Relaxed structures: Fm-3m Al(100) on C2 Ni5Ge3(001)

14 cells of Al(100) on 3 of Ni5Ge3(001), with [01-3] along [1-10]; the film is strained by +0.6% and −4.1% in the plane and +2.1% along its normal. The learned potential PET-MAD placed the film on the substrate, for up to three pairs of terminations. DFT then relaxed up to 6 Å on each side of the interface, with the rest of the substrate held and the rest of the film rigid, and the same atoms of each slab alone.

The slab of C2 Ni5Ge3(001) alone (54 Ge and 90 Ni atoms), relaxed in r2SCAN+rVV10:
144
Lattice="6.2984 0 0 2.0379 16.9568 0 0 0 28.8" pbc="T T F"
Ni 2.8 1.422 6.757
Ni 5.579 7.074 6.757
Ni 2.059 12.726 6.757
Ge 5.776 4.796 7.109
Ge 2.256 10.449 7.109
Ge 5.035 16.101 7.109
Ge 5.015 1.104 7.224
Ge 1.495 6.756 7.224
Ge 4.274 12.408 7.224
Ni 0.338 2.678 7.283
Ni 3.116 8.33 7.283
Ni 5.895 13.982 7.283
Ni 0.924 0.185 7.571
Ni 3.703 5.837 7.571
Ni 6.482 11.489 7.571
Ni 4.059 3.282 7.833
Ni 6.838 8.934 7.833
Ni 3.318 14.586 7.833
Ni 1.662 4.631 8.285
Ni 4.441 10.283 8.285
Ni 7.219 15.935 8.285
Ge 2.016 2.201 8.741
Ge 4.795 7.853 8.741
Ge 7.573 13.505 8.741
Ni 5.867 3.812 9.421
Ni 2.348 9.464 9.421
Ni 5.127 15.117 9.421
Ni 5.999 1.207 9.468
Ni 2.48 6.859 9.468
Ni 5.259 12.511 9.468
Ge 3.747 4.825 9.745
Ge 6.526 10.477 9.745
Ge 3.006 16.129 9.745
Ni 3.937 2.453 10.237
Ni 6.716 8.105 10.237
Ni 3.196 13.757 10.237
Ge 4.107 0.02 10.331
Ge 6.886 5.672 10.331
Ge 3.367 11.325 10.331
Ni 1.774 3.65 10.602
Ni 4.553 9.303 10.602
Ni 7.332 14.955 10.602
Ni 1.943 1.06 10.872
Ni 4.722 6.713 10.872
Ni 7.501 12.365 10.872
Ge 6.048 2.508 11.441
Ge 2.528 8.16 11.441
Ge 5.307 13.812 11.441
Ni 2.833 5.555 11.992
Ni 5.612 11.207 11.992
Ni 2.093 16.859 11.992
Ni 4.077 1.164 12.348
Ni 6.856 6.816 12.348
Ni 3.336 12.468 12.348
Ge 2.95 3.19 12.524
Ge 5.729 8.843 12.524
Ge 2.209 14.495 12.524
Ni 0.81 4.333 12.779
Ni 3.589 9.985 12.779
Ni 6.368 15.638 12.779
Ge 4.956 5.483 13.052
Ge 1.437 11.135 13.052
Ge 4.215 16.788 13.052
Ni 1.051 1.856 13.268
Ni 3.83 7.508 13.268
Ni 6.608 13.16 13.268
Ni 5.075 3.137 13.581
Ni 1.556 8.789 13.581
Ni 4.335 14.442 13.581
Ge 5.412 0.484 14.141
Ge 1.892 6.136 14.141
Ge 4.671 11.788 14.141
Ni 3.179 1.956 14.701
Ni 5.957 7.608 14.701
Ni 2.438 13.261 14.701
Ni 6.104 5.002 15.014
Ni 2.585 10.655 15.014
Ni 5.363 16.307 15.014
Ge 1.126 3.098 15.23
Ge 3.905 8.75 15.23
Ge 6.684 14.403 15.23
Ni 1.208 0.659 15.503
Ni 3.987 6.311 15.503
Ni 6.766 11.963 15.503
Ge 4.068 3.887 15.758
Ge 6.847 9.539 15.758
Ge 3.328 15.191 15.758
Ni 5.39 1.981 15.934
Ni 1.87 7.634 15.934
Ni 4.649 13.286 15.934
Ni 1.998 5.035 16.29
Ni 4.777 10.687 16.29
Ni 7.556 16.339 16.29
Ge 3.33 0.798 16.851
Ge 6.109 6.451 16.851
Ge 2.589 12.103 16.851
Ni 6.438 3.846 17.405
Ni 2.919 9.498 17.405
Ni 5.697 15.15 17.405
Ni 4.135 5.126 17.675
Ni 6.914 10.778 17.675
Ni 3.394 16.43 17.675
Ge 6.434 1.466 17.95
Ge 2.915 7.118 17.95
Ge 5.694 12.771 17.95
Ni 4.328 2.649 18.116
Ni 7.107 8.301 18.117
Ni 3.587 13.953 18.117
Ge 2.24 3.851 18.578
Ge 5.019 9.504 18.578
Ge 7.798 15.156 18.578
Ni 4.542 0.214 18.839
Ni 1.022 5.866 18.839
Ni 3.801 11.519 18.838
Ni 2.274 1.46 18.903
Ni 5.052 7.112 18.903
Ni 7.831 12.765 18.903
Ge 5.424 4.382 19.483
Ge 1.905 10.034 19.483
Ge 4.683 15.686 19.483
Ni 0.523 0.117 19.984
Ni 3.302 5.768 19.984
Ni 6.081 11.42 19.984
Ni 3.426 2.981 20.478
Ni 6.205 8.633 20.479
Ni 2.685 14.286 20.478
Ni 1.455 4.538 21.014
Ni 4.234 10.19 21.012
Ni 7.013 15.842 21.013
Ge 4.894 1.235 21.052
Ge 1.324 2.138 21.144
Ge 1.374 6.887 21.052
Ge 4.102 7.79 21.144
Ge 4.153 12.54 21.051
Ge 6.881 13.443 21.144
Ni 2.763 0.278 21.195
Ni 5.542 5.93 21.195
Ni 2.022 11.582 21.195
Ni 5.668 3.381 21.521
Ni 2.148 9.033 21.522
Ni 4.927 14.685 21.521
Ge 3.674 4.668 22.132
Ge 6.453 10.32 22.131
Ge 2.934 15.972 22.131
